Relaxed structures from a DFT study of interstitial Ru at the Lomer edge dislocation in Si (Fd-3m)

They can include metastable forms and reference structures, such as a clean host or a free molecule. Learned potentials proposed many of the starting structures, and made any amorphous part.

The defect in the dipole's cell (RuSi560, charge -1, net moment 1 μB), relaxed in r2SCAN:
561
Lattice="19.118 -19.3038 -1.9265 19.1181 19.3038 1.9234 0 0 15.3992" pbc="T T T"
Si 19.177 -17.247 -0.001
Si 21.201 -15.869 -0.002
Si 17.363 -15.844 -0.001
Si 15.883 -11.679 -0.001
Si 19.619 -11.744 -0.002
Si 23.464 -11.74 -0.003
Si 12.111 -11.555 0
Si 21.546 -10.354 -0.003
Si 25.448 -10.38 -0.003
Si 10.189 -10.275 -0.002
Si 14.038 -10.294 -0.002
Si 17.776 -10.32 -0.002
Si 8.274 -6.462 -0.001
Si 12.12 -6.461 -0.002
Si 15.83 -6.305 -0.001
Si 19.537 -6.195 -0.004
Si 23.396 -6.182 -0.007
Si 27.353 -6.054 -0.007
Si 31.282 -6.058 -0.012
Si 10.197 -5.231 -0.001
Si 6.491 -5.013 -0.001
Si 13.905 -5.014 -0.001
Si 17.587 -4.814 -0.002
Si 21.404 -4.811 -0.004
Si 25.291 -4.765 -0.011
Si 33.33 -4.741 -0.003
Si 29.328 -4.609 -0.018
Si 9.009 -1.237 -0.001
Si 11.392 -1.237 0
Si 5.407 -0.76 0
Si 14.992 -0.759 -0.001
Si 1.528 -0.704 0
Si 18.866 -0.704 0.001
Si 22.741 -0.658 0.007
Si 35.884 -0.662 -0.002
Si 26.662 -0.587 0.012
Si 31.934 -0.541 0
Si 25.644 3.839 1.826
Si 18.829 -18.592 1.923
Si 17.56 -14.487 1.923
Si 21.383 -14.498 1.922
Si 19.517 -13.111 1.922
Si 23.389 -13.141 1.922
Si 15.806 -12.994 1.923
Si 10.195 -8.996 1.923
Si 14.046 -9.007 1.923
Si 17.781 -8.982 1.923
Si 21.55 -8.963 1.922
Si 25.449 -8.946 1.921
Si 29.314 -8.94 1.921
Si 8.26 -7.737 1.924
Si 12.128 -7.735 1.923
Si 15.892 -7.621 1.923
Si 19.629 -7.563 1.922
Si 23.47 -7.58 1.921
Si 27.378 -7.498 1.92
Si 10.199 -3.985 1.924
Si 6.586 -3.712 1.924
Si 13.816 -3.712 1.924
Si 17.405 -3.455 1.924
Si 21.234 -3.439 1.922
Si 25.176 -3.378 1.915
Si 33.454 -3.341 1.924
Si 29.341 -3.167 1.901
Si 8.511 -2.47 1.924
Si 11.89 -2.472 1.924
Si 4.984 -2.093 1.924
Si 15.418 -2.093 1.923
Si 19.219 -2.049 1.924
Si 23.082 -2.029 1.917
Si 27.118 -1.996 1.888
Si 35.556 -2.017 1.922
Si 31.555 -1.901 1.922
Si 7.938 1.897 1.924
Si 12.461 1.897 1.924
Si 3.928 2.023 1.924
Si 16.47 2.027 1.924
Si 20.343 2.071 1.922
Si 34.485 2.103 1.924
Si 27.538 2.471 1.916
Si 30.953 2.489 1.928
Si 10.2 3.108 1.924
Si 6.039 3.341 1.924
Si 14.359 3.342 1.925
Si 18.312 3.444 1.924
Si 22.155 3.482 1.928
Si 32.884 3.725 1.921
Si 29.24 3.985 1.935
Si 8.257 7.476 1.923
Si 12.133 7.477 1.923
Si 16.04 7.57 1.923
Si 19.877 7.573 1.922
Si 23.6 7.642 1.921
Si 27.375 7.768 1.926
Si 10.196 8.916 1.923
Si 14.06 8.928 1.923
Si 17.952 8.963 1.923
Si 21.715 9.003 1.919
Si 25.447 9.024 1.921
Si 23.679 13.006 1.922
Si 16.106 13.14 1.924
Si 19.97 13.119 1.923
Si 18.104 14.505 1.924
Si 21.924 14.496 1.923
Si 24.12 2.103 1.966
Si 19.177 -17.247 3.847
Si 21.201 -15.869 3.847
Si 17.363 -15.844 3.847
Si 15.883 -11.679 3.847
Si 19.619 -11.744 3.847
Si 23.465 -11.74 3.847
Si 12.111 -11.555 3.847
Si 21.546 -10.353 3.847
Si 25.448 -10.379 3.847
Si 10.189 -10.276 3.849
Si 14.038 -10.294 3.847
Si 17.776 -10.32 3.847
Si 8.274 -6.462 3.849
Si 12.12 -6.462 3.849
Si 15.83 -6.306 3.848
Si 19.537 -6.196 3.847
Si 23.399 -6.181 3.847
Si 27.355 -6.055 3.847
Si 31.278 -6.053 3.847
Si 10.197 -5.231 3.849
Si 6.491 -5.013 3.849
Si 13.905 -5.014 3.848
Si 17.587 -4.815 3.847
Si 21.406 -4.812 3.847
Si 25.297 -4.765 3.847
Si 33.331 -4.742 3.847
Si 29.323 -4.601 3.847
Si 9.01 -1.236 3.848
Si 11.394 -1.236 3.849
Si 5.406 -0.759 3.849
Si 14.999 -0.758 3.848
Si 26.76 -0.756 3.849
Si 1.526 -0.703 3.849
Si 18.882 -0.699 3.848
Si 22.742 -0.669 3.846
Si 35.877 -0.66 3.846
Si 31.909 -0.533 3.847
Si 7.545 0.547 3.849
Si 12.858 0.548 3.848
Si 3.595 0.67 3.849
Si 16.81 0.674 3.848
Si 20.694 0.729 3.848
Si 34.058 0.766 3.846
Si 28.037 1.18 3.845
Si 30.439 1.262 3.847
Ru 25.802 2.529 3.847
Si 10.197 4.569 3.849
Si 6.166 4.738 3.848
Si 14.224 4.739 3.849
Si 18.114 4.812 3.849
Si 21.914 4.831 3.848
Si 32.991 5.026 3.847
Si 25.563 5.07 3.846
Si 29.272 5.246 3.847
Si 8.232 6.029 3.848
Si 12.16 6.031 3.849
Si 16.113 6.169 3.849
Si 19.97 6.208 3.849
Si 23.648 6.335 3.848
Si 27.36 6.489 3.847
Si 31.203 6.469 3.847
Si 21.718 10.334 3.847
Si 25.452 10.307 3.847
Si 14.059 10.361 3.848
Si 17.952 10.353 3.849
Si 16.033 11.736 3.848
Si 23.609 11.694 3.847
Si 12.134 11.807 3.847
Si 19.873 11.752 3.848
Si 18.283 15.875 3.849
Si 22.113 15.852 3.848
Si 20.301 17.256 3.848
Si 24.687 0.529 3.852
Si 24.12 2.098 5.731
Si 18.833 -18.591 5.772
Si 17.564 -14.488 5.771
Si 21.385 -14.499 5.772
Si 19.519 -13.111 5.772
Si 23.39 -13.141 5.771
Si 15.812 -12.992 5.773
Si 10.194 -8.997 5.774
Si 14.046 -9.008 5.773
Si 17.781 -8.983 5.773
Si 21.549 -8.963 5.772
Si 25.449 -8.946 5.772
Si 29.314 -8.94 5.773
Si 8.26 -7.736 5.774
Si 12.128 -7.736 5.774
Si 15.892 -7.621 5.773
Si 19.629 -7.564 5.773
Si 23.47 -7.58 5.773
Si 27.378 -7.498 5.774
Si 10.2 -3.984 5.773
Si 6.586 -3.711 5.773
Si 13.817 -3.71 5.772
Si 17.406 -3.455 5.771
Si 21.235 -3.439 5.772
Si 25.176 -3.378 5.779
Si 33.454 -3.341 5.77
Si 29.341 -3.167 5.794
Si 8.511 -2.47 5.772
Si 11.89 -2.471 5.773
Si 4.984 -2.092 5.774
Si 15.419 -2.091 5.772
Si 19.219 -2.049 5.771
Si 23.083 -2.028 5.776
Si 27.119 -1.997 5.808
Si 35.556 -2.017 5.77
Si 31.556 -1.9 5.772
Si 7.939 1.897 5.773
Si 12.461 1.897 5.773
Si 3.928 2.023 5.773
Si 16.471 2.027 5.773
Si 20.344 2.072 5.774
Si 34.485 2.103 5.769
Si 27.538 2.471 5.777
Si 30.953 2.489 5.767
Si 10.2 3.108 5.773
Si 6.039 3.341 5.773
Si 14.359 3.342 5.773
Si 18.312 3.444 5.774
Si 22.157 3.483 5.769
Si 32.884 3.725 5.772
Si 29.24 3.985 5.76
Si 8.257 7.476 5.773
Si 12.133 7.478 5.774
Si 16.039 7.57 5.774
Si 19.876 7.574 5.775
Si 23.6 7.642 5.774
Si 27.374 7.768 5.768
Si 10.196 8.916 5.773
Si 14.06 8.929 5.774
Si 17.952 8.963 5.775
Si 21.715 9.003 5.776
Si 25.447 9.024 5.773
Si 23.679 13.006 5.773
Si 16.106 13.139 5.774
Si 19.97 13.119 5.773
Si 18.105 14.504 5.773
Si 21.924 14.496 5.773
Si 25.644 3.837 5.867
Si 19.185 -17.248 7.697
Si 21.205 -15.869 7.696
Si 17.373 -15.844 7.697
Si 15.884 -11.681 7.699
Si 19.619 -11.744 7.697
Si 23.465 -11.74 7.697
Si 12.113 -11.559 7.696
Si 21.546 -10.354 7.697
Si 25.448 -10.38 7.697
Si 10.197 -10.27 7.705
Si 14.039 -10.295 7.697
Si 17.776 -10.32 7.698
Si 8.274 -6.459 7.698
Si 12.123 -6.457 7.696
Si 15.83 -6.305 7.697
Si 19.537 -6.195 7.697
Si 23.396 -6.182 7.701
Si 27.354 -6.055 7.701
Si 31.282 -6.058 7.706
Si 10.198 -5.229 7.698
Si 6.491 -5.011 7.698
Si 13.907 -5.011 7.696
Si 17.587 -4.814 7.696
Si 21.405 -4.81 7.698
Si 25.291 -4.764 7.704
Si 33.33 -4.74 7.697
Si 29.328 -4.609 7.713
Si 9.009 -1.237 7.698
Si 11.393 -1.237 7.698
Si 5.407 -0.759 7.699
Si 14.993 -0.759 7.697
Si 1.529 -0.704 7.698
Si 18.866 -0.704 7.695
Si 22.742 -0.657 7.687
Si 35.884 -0.662 7.695
Si 26.662 -0.588 7.684
Si 31.934 -0.541 7.694
Si 7.545 0.547 7.698
Si 12.855 0.548 7.698
Si 3.596 0.67 7.698
Si 16.802 0.673 7.697
Si 20.677 0.716 7.693
Si 24.558 0.77 7.663
Si 34.072 0.768 7.695
Si 28.078 1.224 7.684
Si 30.464 1.243 7.686
Si 10.198 4.569 7.698
Si 6.167 4.738 7.698
Si 14.226 4.739 7.698
Si 18.119 4.812 7.699
Si 21.931 4.826 7.697
Si 33 5.027 7.696
Si 29.288 5.232 7.689
Si 8.233 6.029 7.698
Si 12.162 6.031 7.698
Si 16.116 6.169 7.699
Si 19.98 6.205 7.7
Si 23.657 6.347 7.711
Si 27.404 6.518 7.707
Si 31.211 6.468 7.693
Si 21.716 10.337 7.7
Si 25.452 10.307 7.698
Si 14.058 10.362 7.7
Si 17.951 10.353 7.7
Si 16.033 11.736 7.699
Si 23.609 11.694 7.698
Si 12.133 11.808 7.701
Si 19.871 11.754 7.7
Si 18.282 15.876 7.697
Si 22.113 15.853 7.697
Si 20.3 17.256 7.697
Si 25.606 5.101 7.764
Si 18.837 -18.591 9.623
Si 17.564 -14.488 9.622
Si 21.385 -14.499 9.622
Si 19.519 -13.112 9.622
Si 23.39 -13.142 9.621
Si 15.81 -12.996 9.623
Si 10.203 -8.984 9.623
Si 14.046 -9.009 9.623
Si 17.782 -8.982 9.623
Si 21.548 -8.964 9.623
Si 25.448 -8.946 9.623
Si 29.314 -8.94 9.624
Si 8.262 -7.732 9.623
Si 12.135 -7.727 9.623
Si 15.892 -7.621 9.622
Si 19.629 -7.563 9.623
Si 23.467 -7.581 9.624
Si 27.377 -7.498 9.625
Si 10.199 -3.984 9.623
Si 6.585 -3.711 9.623
Si 13.815 -3.711 9.623
Si 17.401 -3.455 9.621
Si 21.227 -3.432 9.619
Si 25.162 -3.356 9.622
Si 33.452 -3.34 9.621
Si 29.31 -3.126 9.623
Si 8.51 -2.47 9.623
Si 11.889 -2.471 9.623
Si 4.984 -2.092 9.624
Si 15.416 -2.091 9.622
Si 19.211 -2.047 9.621
Si 23.068 -2.013 9.617
Si 35.556 -2.015 9.621
Si 27.056 -1.91 9.625
Si 31.554 -1.895 9.621
Si 7.939 1.896 9.623
Si 12.458 1.897 9.623
Si 3.931 2.023 9.623
Si 16.461 2.025 9.622
Si 20.316 2.056 9.62
Si 24.108 2.094 9.607
Si 34.502 2.1 9.62
Si 27.604 2.468 9.615
Si 30.979 2.473 9.613
Si 10.199 3.108 9.623
Si 6.04 3.34 9.623
Si 14.354 3.343 9.623
Si 18.301 3.441 9.623
Si 22.123 3.464 9.62
Si 25.692 3.729 9.634
Si 32.901 3.72 9.618
Si 29.29 3.988 9.617
Si 8.257 7.476 9.624
Si 12.134 7.477 9.624
Si 16.039 7.57 9.624
Si 19.877 7.572 9.625
Si 23.599 7.65 9.635
Si 27.383 7.777 9.636
Si 10.196 8.916 9.624
Si 14.06 8.929 9.624
Si 17.953 8.962 9.625
Si 21.711 9.007 9.628
Si 25.451 9.027 9.626
Si 23.679 13.009 9.621
Si 16.105 13.141 9.624
Si 19.968 13.123 9.622
Si 18.103 14.507 9.622
Si 21.923 14.499 9.622
Si 19.185 -17.248 11.548
Si 21.205 -15.869 11.547
Si 17.373 -15.844 11.548
Si 15.884 -11.681 11.547
Si 19.618 -11.745 11.547
Si 23.464 -11.741 11.547
Si 12.113 -11.558 11.549
Si 21.545 -10.356 11.547
Si 25.447 -10.381 11.547
Si 10.198 -10.269 11.541
Si 14.039 -10.295 11.548
Si 17.775 -10.321 11.547
Si 8.274 -6.459 11.549
Si 12.122 -6.457 11.549
Si 15.83 -6.305 11.547
Si 19.537 -6.192 11.547
Si 23.395 -6.176 11.546
Si 27.349 -6.047 11.547
Si 31.273 -6.046 11.547
Si 10.198 -5.229 11.548
Si 6.49 -5.011 11.548
Si 13.906 -5.011 11.549
Si 17.586 -4.813 11.547
Si 21.403 -4.803 11.547
Si 25.288 -4.752 11.546
Si 33.328 -4.738 11.547
Si 29.312 -4.586 11.547
Si 9.008 -1.237 11.548
Si 11.392 -1.237 11.549
Si 5.408 -0.76 11.549
Si 14.99 -0.759 11.548
Si 1.531 -0.704 11.549
Si 18.858 -0.706 11.547
Si 22.727 -0.665 11.547
Si 35.889 -0.663 11.546
Si 26.658 -0.554 11.548
Si 31.944 -0.544 11.547
Si 7.545 0.547 11.548
Si 12.853 0.548 11.548
Si 3.597 0.67 11.549
Si 16.798 0.674 11.548
Si 20.667 0.715 11.547
Si 24.532 0.771 11.548
Si 34.079 0.768 11.546
Si 28.107 1.242 11.546
Si 30.488 1.247 11.547
Si 10.197 4.567 11.548
Si 6.167 4.737 11.548
Si 14.225 4.738 11.549
Si 18.117 4.809 11.548
Si 21.928 4.817 11.548
Si 25.597 5.037 11.546
Si 32.998 5.019 11.546
Si 29.295 5.232 11.546
Si 8.232 6.028 11.548
Si 12.161 6.029 11.548
Si 16.116 6.167 11.548
Si 19.978 6.201 11.548
Si 23.67 6.323 11.547
Si 27.385 6.482 11.546
Si 31.215 6.47 11.546
Si 21.713 10.345 11.547
Si 25.453 10.314 11.547
Si 17.951 10.355 11.549
Si 16.032 11.737 11.549
Si 23.608 11.699 11.547
Si 19.868 11.759 11.548
Si 18.281 15.877 11.548
Si 22.112 15.854 11.547
Si 20.3 17.257 11.547
Si 14.06 10.359 11.552
Si 12.136 11.803 11.554
Si 18.833 -18.591 13.473
Si 17.563 -14.488 13.474
Si 21.385 -14.499 13.472
Si 19.519 -13.112 13.473
Si 23.39 -13.142 13.472
Si 15.812 -12.993 13.473
Si 10.195 -8.997 13.472
Si 14.046 -9.008 13.473
Si 17.78 -8.983 13.471
Si 21.547 -8.964 13.47
Si 25.448 -8.946 13.47
Si 29.313 -8.94 13.47
Si 8.26 -7.736 13.472
Si 12.128 -7.735 13.472
Si 15.892 -7.62 13.473
Si 19.628 -7.563 13.47
Si 23.467 -7.581 13.468
Si 27.376 -7.498 13.469
Si 10.199 -3.984 13.474
Si 6.585 -3.711 13.474
Si 13.815 -3.71 13.474
Si 17.401 -3.456 13.473
Si 21.227 -3.432 13.474
Si 25.162 -3.356 13.471
Si 33.452 -3.34 13.473
Si 29.31 -3.126 13.471
Si 8.51 -2.47 13.473
Si 11.889 -2.471 13.474
Si 4.984 -2.092 13.474
Si 15.416 -2.091 13.473
Si 19.211 -2.047 13.474
Si 23.068 -2.013 13.476
Si 35.556 -2.016 13.472
Si 27.056 -1.909 13.471
Si 31.554 -1.895 13.473
Si 7.939 1.896 13.473
Si 12.458 1.897 13.473
Si 3.931 2.023 13.474
Si 16.461 2.025 13.474
Si 20.315 2.056 13.474
Si 24.108 2.094 13.49
Si 34.501 2.1 13.473
Si 27.603 2.469 13.477
Si 30.978 2.474 13.481
Si 10.199 3.107 13.473
Si 6.04 3.34 13.473
Si 14.354 3.342 13.474
Si 18.301 3.441 13.474
Si 22.123 3.464 13.477
Si 25.692 3.729 13.458
Si 32.901 3.72 13.475
Si 29.289 3.988 13.476
Si 8.257 7.474 13.473
Si 12.134 7.475 13.473
Si 16.042 7.567 13.473
Si 19.877 7.572 13.471
Si 23.6 7.65 13.46
Si 27.384 7.777 13.456
Si 10.197 8.914 13.474
Si 14.063 8.924 13.473
Si 17.953 8.962 13.472
Si 21.712 9.007 13.467
Si 25.451 9.027 13.468
Si 23.678 13.009 13.472
Si 16.103 13.141 13.473
Si 19.967 13.123 13.473
Si 18.102 14.507 13.473
Si 21.922 14.499 13.473
Si 25.608 5.101 15.327
Si 7.545 0.547 15.398
Si 12.855 0.548 15.399
Si 3.596 0.67 15.399
Si 16.802 0.673 15.399
Si 20.677 0.716 15.401
Si 24.556 0.771 15.435
Si 34.071 0.768 15.398
Si 28.077 1.226 15.408
Si 30.464 1.244 15.408
Si 10.198 4.568 15.398
Si 6.167 4.737 15.398
Si 14.227 4.738 15.399
Si 18.12 4.811 15.398
Si 21.931 4.826 15.399
Si 33 5.027 15.397
Si 29.288 5.232 15.405
Si 8.232 6.028 15.398
Si 12.162 6.029 15.399
Si 16.118 6.167 15.399
Si 19.98 6.206 15.397
Si 23.659 6.346 15.384
Si 27.405 6.519 15.385
Si 31.211 6.468 15.4
Si 21.716 10.337 15.395
Si 25.452 10.307 15.396
Si 14.061 10.359 15.395
Si 17.951 10.354 15.397
Si 16.032 11.737 15.398
Si 23.609 11.695 15.395
Si 12.136 11.804 15.393
Si 19.871 11.754 15.396
Si 18.281 15.876 15.399
Si 22.112 15.853 15.398
Si 20.3 17.257 15.398
